Relaxed structures: amorphous Y50Nb22La16Al12 oxide

A learned potential made each cell by melting and quenching, and DFT then relaxed it at 0 K.

A cell of the glass, with its volume free (Al4La6Nb8O62Y18), relaxed in r2SCAN+rVV10:
98
Lattice="11.1057 0 0 0 11.1057 0 0 0 11.1057" pbc="T T T"
O 3.527 4.144 0.007
O 1.787 8.724 0.004
O 6.033 5.29 0.149
Y 10.09 10.599 0.407
Al 2.197 7.08 0.534
Y 2.845 10.599 0.606
O 4.729 9.354 0.674
O 7.938 9.796 0.873
O 0.799 6.247 0.995
O 7.868 3.492 1.136
O 9.31 1.326 1.177
Nb 7.682 5.499 1.246
O 1.255 2.827 1.325
O 7.174 7.435 1.343
O 3.648 6.939 1.465
Y 6.012 10.891 1.538
O 0.891 11.014 1.479
O 9.566 5.33 1.712
O 5.158 2.828 1.827
Y 10.277 3.151 2.11
Y 4.523 4.961 2.051
O 10.252 9.181 2.326
O 3.783 10.913 2.522
O 6.857 5.158 2.898
Y 8.152 8.781 2.908
Al 0.549 10.104 2.928
La 11.025 6.781 3.093
Y 4.096 8.499 3.142
Y 7.06 2.905 3.164
O 1.694 8.808 3.361
O 6.276 0.898 3.476
O 3.009 4.262 3.497
O 6.058 9.465 3.541
La 3.801 1.855 3.572
O 9.077 2.418 3.804
O 4.866 6.422 3.83
O 0.18 4.325 3.902
O 9.055 7.319 4.319
O 0.255 0.001 4.368
O 5.465 3.493 4.668
O 8.194 10.157 4.669
Nb 1.75 4.415 4.876
O 1.385 6.364 4.963
O 1.991 2.379 5.065
Nb 6.163 10.85 5.1
Y 9.286 0.858 5.261
Nb 5.51 5.394 5.28
O 3.908 8.798 5.295
Al 1.074 0.987 5.625
Y 1.791 8.882 5.603
O 4.696 0.804 5.676
Y 8.104 8.363 6.023
O 7.261 1.101 6.078
O 6.381 6.943 6.148
O 3.928 5.274 6.192
O 2.06 10.918 6.433
O 10.892 8.464 6.498
O 10.851 1.622 6.59
O 6.796 4.447 6.623
O 6.299 9.659 6.682
La 10.761 6.096 6.784
Y 5.785 2.547 6.904
O 1.302 4.352 6.862
Y 4.736 8.094 7.17
O 2.481 7.531 7.441
O 9.001 10.119 7.427
O 8.907 7.399 7.799
La 3.219 0.72 8.237
O 9.788 4.76 8.329
Y 3.12 5.123 8.35
Nb 10.168 8.939 8.266
Y 10.968 2.887 8.387
O 4.122 3.19 8.418
O 5.494 0.975 8.514
La 7.344 5.617 8.548
O 5.028 6.396 8.646
O 0.714 9.822 8.849
O 3.589 9.434 8.94
La 7.149 10.692 8.939
O 0.264 7.225 8.952
Nb 1.978 8.358 9.113
O 1.366 1.69 9.45
O 7.31 3.245 9.456
O 9.224 0.89 9.608
O 1.292 4.292 9.649
O 6.711 8.429 9.71
O 2.817 6.755 10.01
O 9.401 8.988 10.062
Y 10.587 5.57 10.433
Y 5.312 2.818 10.523
O 8.542 6.451 10.626
Nb 8.47 2.241 10.7
O 10.041 3.382 10.667
Y 5.04 7.395 10.696
O 3.502 1.422 10.821
Nb 2.096 2.932 10.825
Al 7.988 8.22 10.928
O 6.765 1.129 11.032

A cell of the glass, with its volume free (Al5La6Nb8O65Y19), relaxed in r2SCAN+rVV10:
103
Lattice="11.2027 0 0 0 11.2027 0 0 0 11.2027" pbc="T T T"
O 10.015 7.663 0.207
O 9.731 5.035 0.263
La 7.684 6.717 0.308
Y 2.214 9.486 0.317
O 5.848 8.192 0.38
O 3.529 0.081 0.681
Al 0.346 0.996 0.711
O 1.34 5.599 0.801
O 4.572 4.572 0.9
O 7.361 2.305 1.038
O 9.908 1.633 1.076
Y 2.368 3.589 1.204
Al 10.933 6.31 1.179
O 7.601 10.854 1.239
O 0.424 10.59 1.482
Y 9.522 9.663 1.601
O 0.818 7.901 1.784
O 1.255 1.885 1.948
Y 8.997 3.888 1.973
Y 2.803 6.761 2.148
O 8.098 8.118 2.122
O 7.374 5.31 2.264
O 2.967 9.205 2.423
La 5.755 8.776 2.636
O 10.198 5.736 2.68
Y 3.303 0.459 2.796
O 3.787 2.638 2.876
Y 7.196 0.945 3.009
Y 5.357 4.633 2.987
O 2.469 4.809 3.118
O 4.765 6.696 3.168
Nb 1.129 8.965 3.39
O 5.371 11.116 3.404
O 9.126 11.143 3.427
Y 10.947 1.145 3.543
O 6.759 2.997 3.749
O 10.462 8.87 3.72
Y 8.764 6.898 3.841
O 1.495 10.802 4.046
O 9.523 3.016 4.091
Al 2.82 3.436 4.148
O 1.913 7.601 4.331
O 7.262 8.355 4.632
O 1.511 2.515 4.888
O 4.833 9.274 5.072
Nb 7.824 3.446 5.245
O 7.084 0.572 5.334
O 3.884 1.057 5.309
O 3.868 4.197 5.347
O 7.894 5.261 5.273
La 9.043 10.083 5.57
O 10.801 0.842 5.691
Nb 5.333 11.023 5.651
O 9.509 7.506 5.911
Al 6.038 8.274 5.879
Y 10.937 3.206 6.027
Y 1.782 0.424 6.121
La 2.954 6.359 6.056
O 0.366 5.337 6.302
O 5.347 6.812 6.516
O 6.409 3.353 6.587
O 8.883 2.76 6.695
O 3.085 9.899 6.794
Y 4.298 2.738 6.947
O 0.908 7.887 7.019
O 6.6 9.498 7.017
Nb 10.577 6.704 7.166
O 5.365 0.691 7.383
La 6.94 5.656 7.738
O 0.735 10.487 7.693
O 8.764 11.075 7.7
Y 7.366 1.592 7.893
O 9.255 5.391 7.929
O 2.796 1.4 8.043
O 0.15 2.577 8.127
O 2.599 4.127 8.103
Nb 2.058 9.114 8.095
O 2.973 7.308 8.297
O 9.629 8.284 8.507
Y 10.548 0.472 8.807
Y 7.828 9.483 8.901
O 5.536 2.728 9.036
Nb 1.855 2.72 9.126
O 0.093 6.323 9.209
O 6.894 7.46 9.175
O 4.591 5.495 9.405
O 3.444 9.672 9.507
O 8.898 2.104 9.614
Y 10.037 4.125 9.56
O 6.862 0.279 9.83
Y 4.743 7.825 9.763
Al 10.7 7.908 9.82
O 0.909 8.912 9.835
La 4.421 0.587 9.858
Y 2.123 5.886 9.861
O 7.04 4.655 10.218
O 0.985 1.074 10.289
O 0.923 3.827 10.365
Nb 5.275 4.095 10.37
O 3.398 2.837 10.476
O 9.431 10.663 10.546
Nb 8.169 0.971 11.14
O 3.124 7.393 11.187

A cell of the glass, with its volume free (Al4La6Nb8O62Y18), relaxed in r2SCAN+rVV10:
98
Lattice="11.0562 0 0 0 11.0562 0 0 0 11.0562" pbc="T T T"
O 9.934 6.863 0.243
O 2.199 10.364 0.164
O 9.009 0.246 0.31
La 8.284 8.83 0.352
Y 2.703 7.964 0.517
Y 8.583 4.951 0.62
O 6.735 6.543 0.656
Y 1.286 3.9 0.806
La 6.419 0.8 1.043
O 8.146 2.742 0.958
O 10.611 9.352 1.067
O 3.963 1.105 1.243
Nb 9.712 1.764 1.26
O 4.254 9.237 1.396
Y 5.245 5.201 1.857
Nb 3.052 10.69 1.948
O 3.165 4.059 2.085
O 1.046 5.646 2.125
O 7.125 9.721 2.137
O 10.772 3.111 2.242
O 3.692 6.704 2.422
O 1.361 0.46 2.482
O 8.985 5.882 2.486
Y 10.639 7.215 2.54
O 1.649 8.893 2.464
Al 0.084 10.114 2.71
O 9.91 0.661 2.867
O 6.603 3.88 3.017
O 6.56 1.108 3.329
Nb 2.5 5.388 3.332
Y 5.483 8.519 3.286
O 9.718 9.063 3.412
O 6.152 6.478 3.709
O 3.85 10.312 3.709
Y 0.566 2.019 3.969
Y 8.193 10.708 4.057
Y 8.164 5.705 4.415
O 1.67 6.744 4.436
Nb 6.465 2.705 4.463
O 1.482 4.047 4.53
Y 2.375 8.794 4.626
O 0.508 10.077 4.574
O 3.884 4.658 4.764
O 10.089 6.984 4.886
O 6.499 9.705 5.014
O 8.105 1.915 5.162
O 4.838 2.127 5.215
Al 10.335 8.749 5.153
O 2.331 1.598 5.345
O 4.313 7.99 5.318
O 9.61 4.486 5.75
Y 4.766 10.926 5.685
O 6.778 4.13 5.833
O 10.664 1.859 5.926
Nb 3.025 3.224 5.909
Y 5.186 6.083 5.858
O 9.141 9.749 5.965
Y 0.636 5.631 6.057
Al 9.234 2.809 6.202
O 7.373 6.862 6.217
O 2.85 10.122 6.408
O 0.527 8.386 6.604
La 0.729 0.056 6.797
Y 7.444 8.842 6.931
O 1.61 3.669 7.11
O 2.821 6.208 7.198
O 6.209 0.837 7.43
O 4.095 3.25 7.525
O 5.45 9.413 7.582
La 8.534 5.567 7.793
O 8.934 3.021 7.937
La 3.289 8.363 7.87
O 5.492 5.561 8.122
Al 10.896 8.536 8.208
La 6.337 3.101 8.317
O 0.017 5.312 8.253
O 10.332 10.109 8.576
O 9.745 7.366 8.71
O 1.225 1.008 8.849
Y 0.186 3.013 8.804
Y 3.291 4.932 8.944
Nb 5.586 10.854 8.898
O 7.129 7.631 9.085
O 3.763 10.582 9.089
O 1.095 8.128 9.445
O 7.48 4.879 9.731
O 5.349 1.547 9.887
Nb 0.051 6.314 9.907
Nb 5.957 6.391 9.893
O 4.241 7.369 9.938
O 2.183 3.306 9.957
Y 3.039 1.281 10.146
O 6.71 10.232 10.248
Y 0.118 10.701 10.448
O 10.522 4.476 10.557
O 1.792 5.947 10.622
O 4.864 4.836 10.681
O 0.068 1.865 11.027

A cell of the glass, with its volume free (Al4La6Nb8O62Y18), relaxed in r2SCAN+rVV10:
98
Lattice="11.2108 0 0 0 11.2108 0 0 0 11.2108" pbc="T T T"
O 0.363 8.988 -0.001
Nb 1.446 5.06 0.157
Nb 6.848 0.905 0.355
O 10.526 6.524 0.381
O 2.544 1.275 0.478
Y 0.961 11.127 0.522
O 8.5 4.668 0.71
O 3.411 9.791 0.84
La 6.585 8.564 1.112
O 5.067 6.809 1.177
Al 3.955 1.721 1.342
O 0.167 3.915 1.331
O 7.839 10.835 1.297
O 10.364 1.014 1.604
O 7.065 2.252 1.551
Al 9.298 5.958 1.558
La 5.931 4.893 1.931
O 1.799 5.852 1.916
O 7.931 6.934 2.135
La 0.835 7.99 2.152
O 4.731 0.428 2.291
O 4.242 3.001 2.477
O 9.786 9.273 2.548
Nb 3.678 9.958 2.694
O 1.585 10.361 2.692
Nb 9.492 11.078 2.768
O 10.335 6.25 2.955
O 5.381 9.153 3.108
Y 0.588 4.668 3.306
O 2.919 8.147 3.293
O 7.987 0.311 3.735
O 4.095 5.198 3.826
La 6.194 1.755 3.879
O 7.145 4.001 3.88
Al 3.524 3.543 4.024
Y 9.081 7.65 4.086
Al 3.324 6.701 4.204
O 1.816 3.122 4.278
O 10.477 0.241 4.484
O 0.05 8.453 4.626
O 10.112 4.086 4.744
O 3.548 10.582 4.67
O 1.684 6.174 4.815
Y 1.338 10.308 4.982
O 7.691 6.241 5.229
O 4.557 2.888 5.279
Nb 8.299 4.345 5.275
Y 0.089 2.212 5.448
O 8.131 9.028 5.517
La 5.479 9.18 5.493
O 4.263 7.188 5.586
O 6.233 0.25 5.747
O 8.213 2.431 5.768
Y 8.407 11.158 5.886
Nb 0.75 7.263 6.066
O 10.135 6.673 6.231
O 1.46 0.781 6.423
Y 5.423 5.633 6.565
La 4.164 1.093 6.722
O 1.659 8.827 6.682
O 7.608 4.636 7.164
O 0.085 3.09 7.346
Y 8.391 7.66 7.257
O 6.181 7.633 7.404
O 9.406 0.734 7.643
O 1.023 6.54 7.819
O 4.842 10.227 7.888
Y 7.902 2.469 7.995
O 5.799 2.292 8.126
Y 10.724 4.918 8.269
O 7.67 9.61 8.259
O 4.53 5.232 8.421
Y 1.014 1.405 8.542
O 10.565 8.941 8.727
O 3.146 1.689 8.78
Nb 5.919 8.988 8.911
Y 1.802 8.503 8.952
O 9.285 6.61 9.104
O 9.033 3.776 9.341
Y 9.253 10.8 9.422
Y 4.494 3.289 9.514
O 3.992 8.471 9.493
O 1.792 10.615 9.525
O 0.455 4.045 10.01
Y 7.632 5.325 9.98
O 6.434 7.426 10.045
Y 3.823 11.032 10.114
O 10.83 0.993 10.22
O 8.013 1.356 10.183
Nb 10.153 7.967 10.335
Y 4.281 6.42 10.393
O 1.879 6.693 10.454
O 6.029 10.283 10.477
O 5.819 4.572 10.795
O 8.74 8.92 10.859
O 5.026 1.595 11.09
O 3.115 4.361 11.077
Y 9.971 2.888 11.202

A cell of the glass, with its volume free (Al5La5Nb8O62Y18), relaxed in r2SCAN+rVV10:
98
Lattice="11.1255 0 0 0 11.1255 0 0 0 11.1255" pbc="T T T"
O 11.074 5.234 0.029
O 5.377 8.823 0.002
Y 2.162 4.432 0.55
O 7.232 6.684 0.615
Y 0.474 7.362 0.823
O 9.172 8.449 0.909
Y 6.172 0.6 0.994
O 3.911 10.691 1.035
La 1.659 0.641 1.054
O 6.274 2.905 1.069
O 3.133 2.56 1.503
O 4.272 4.884 1.489
Y 9.399 10.631 1.698
O 0.599 9.482 1.75
Nb 8.526 6.879 1.976
O 4.182 7.552 1.977
O 9.231 5.14 2.079
Nb 4.697 9.321 2.078
O 10.477 1.5 2.242
O 1.485 5.727 2.211
Y 8.432 3.083 2.294
O 6.514 9.724 2.271
Nb 4.723 3.116 2.378
O 7.856 0.952 2.519
O 10.461 7.275 2.839
O 5.047 1.282 2.864
Y 3.455 6.051 3.326
Al 11.119 8.875 3.296
O 7.554 7.03 3.482
O 6.683 3.319 3.68
Y 10.994 5.197 3.723
O 9.744 9.825 3.783
O 1.235 0.395 3.914
O 1.102 3.214 3.923
O 4.375 9.587 3.939
O 4.126 3.976 3.986
Nb 11.056 1.722 4.05
O 9.648 3.38 4.225
Y 6.628 1.155 4.336
O 1.172 8.608 4.534
O 1.899 5.757 4.888
O 4.996 6.517 4.881
La 6.491 8.499 4.876
Y 6.039 4.521 5.414
O 10.002 1.094 5.543
O 3.34 1.632 5.522
Y 2.456 3.652 5.648
La 2.647 10.506 5.595
O 7.379 10.654 5.673
O 10.66 6.183 5.769
Nb 1.169 7.254 5.932
Y 9.597 9.96 6.003
O 6.03 2.216 6.329
O 2.973 7.834 6.349
O 8.477 8.063 6.447
O 4.178 4.943 6.737
O 7.605 5.287 6.723
Al 4.363 6.773 6.669
O 0.734 3.142 6.827
La 9.609 3.268 6.764
Al 4.414 1.725 6.873
O 5.856 7.625 6.992
O 0.108 8.629 7.02
O 1.293 0.115 7.358
O 4.513 0.066 7.444
Al 7.397 6.948 7.363
Y 6.731 0.164 7.681
O 1.204 6.264 7.721
O 3.599 2.807 7.984
Y 10.102 6.859 8.011
O 9.403 10.488 8.362
Al 3.966 4.538 8.491
O 7.968 1.775 8.607
Y 1.612 1.953 8.567
O 4.012 6.575 8.577
O 9.926 4.671 8.715
O 10.481 2.08 8.932
O 6.398 9.702 8.913
O 8.106 7.141 8.964
O 2.687 8.794 9.045
Y 0.767 9.904 8.961
Nb 2.215 6.947 9.191
O 5.402 4.532 9.508
O 2.518 4.755 9.503
Nb 9.304 0.688 9.639
O 0.288 7.762 9.719
Y 4.315 10.295 9.653
O 2.233 0.247 9.967
Y 6.665 2.958 9.996
O 5.572 1.095 10.053
Nb 10.424 3.75 10.272
Y 7.522 8.681 10.399
O 10.7 0.013 10.772
O 0.91 2.775 10.788
O 8.883 2.956 11.05
La 5.028 6.451 11.006
O 8.063 11.056 10.977
O 2.46 6.787 11.073

A cell of the glass, with its volume free (Al4La6Nb8O62Y18), relaxed in r2SCAN+rVV10:
98
Lattice="11.0686 0 0 0 11.0686 0 0 0 11.0686" pbc="T T T"
O 1.662 3.141 0.313
O 9.87 3.831 0.421
O 0.016 9.665 0.615
O 3.069 6.606 0.74
O 5.045 1.341 0.757
O 7.301 5.265 0.885
Y 4.663 8.344 0.955
O 2.965 9.75 0.951
Y 5.652 3.636 1.103
O 10.456 6.076 1.128
La 8.986 8.406 1.075
O 6.759 9.048 1.099
Al 10.612 0.225 1.185
Y 6.92 0.147 1.364
Y 2.879 1.527 1.382
O 7.594 2.424 1.355
Nb 9.007 4.859 1.689
O 3.672 3.658 2.085
La 1.746 5.144 2.105
O 0.994 0.546 2.167
O 9.22 10.986 2.352
Y 1.46 9.24 2.559
O 8.564 6.579 2.732
O 4.978 7.412 2.902
O 10.376 8.413 3.074
O 1.986 7.191 3.218
O 9.408 4.015 3.33
O 3.495 1.229 3.399
O 6.098 4.094 3.367
O 6.504 0.208 3.465
Y 6.541 6.206 3.635
O 1.413 3.468 3.838
La 7.7 2.212 3.976
O 8.101 8.803 4.14
Nb 9.385 10.202 4.138
Y 4.062 3.226 4.248
Y 1.362 1.145 4.318
Nb 9.73 7.11 4.341
O 2.811 9.72 4.442
O 0.184 10.231 4.414
O 10.32 1.913 4.55
Al 10.829 3.678 4.503
O 10.887 5.691 4.592
Y 3.568 7.636 4.59
Y 4.759 0.042 4.794
O 8.156 6.406 5.197
O 5.671 2.027 5.339
O 8.716 0.009 5.594
O 3.629 4.958 5.575
O 5.546 6.88 5.678
O 3.031 1.687 5.854
O 10.018 8.269 5.941
O 8.237 2.848 6.179
Y 7.215 8.509 6.187
O 10.93 3.74 6.305
Y 1.081 9.366 6.34
O 5.31 9.515 6.325
O 0.899 0.56 6.456
O 2.401 7.628 6.501
Al 4.929 5.529 6.626
Y 9.987 1.63 6.825
La 8.819 4.934 6.923
La 1.646 5.213 7.024
Y 6.435 2.421 7.341
O 6.224 4.583 7.306
Nb 2.491 1.115 7.558
O 7.882 7.045 7.736
O 10.588 6.327 7.896
Y 4.047 8.443 7.922
O 2.741 10.233 7.859
O 4.513 1.337 7.975
O 4.031 6.085 8.041
O 8.277 9.493 8.095
O 2.143 2.864 8.282
Nb 9.621 8.014 8.258
O 8.207 1.236 8.369
O 0.046 9.134 8.378
O 0.858 0.704 8.889
O 10.596 3.237 8.968
Al 7.804 10.773 9.173
O 8.457 4.536 9.269
O 1.653 5.335 9.528
La 6.619 5.866 9.521
O 2.529 7.983 9.503
O 6.012 10.672 9.611
O 6.162 2.532 9.769
Nb 4.927 1.101 9.851
Nb 0.909 2.373 9.852
O 5.016 7.59 9.946
Y 10.495 5.39 9.995
Nb 3.298 6.191 10.016
O 9.338 7.42 10.015
Y 1.61 9.872 10.038
O 2.999 0.931 10.161
Y 8.646 2.385 10.356
O 4.678 4.891 10.494
O 8.439 11.02 10.779
O 10.655 1.415 10.997
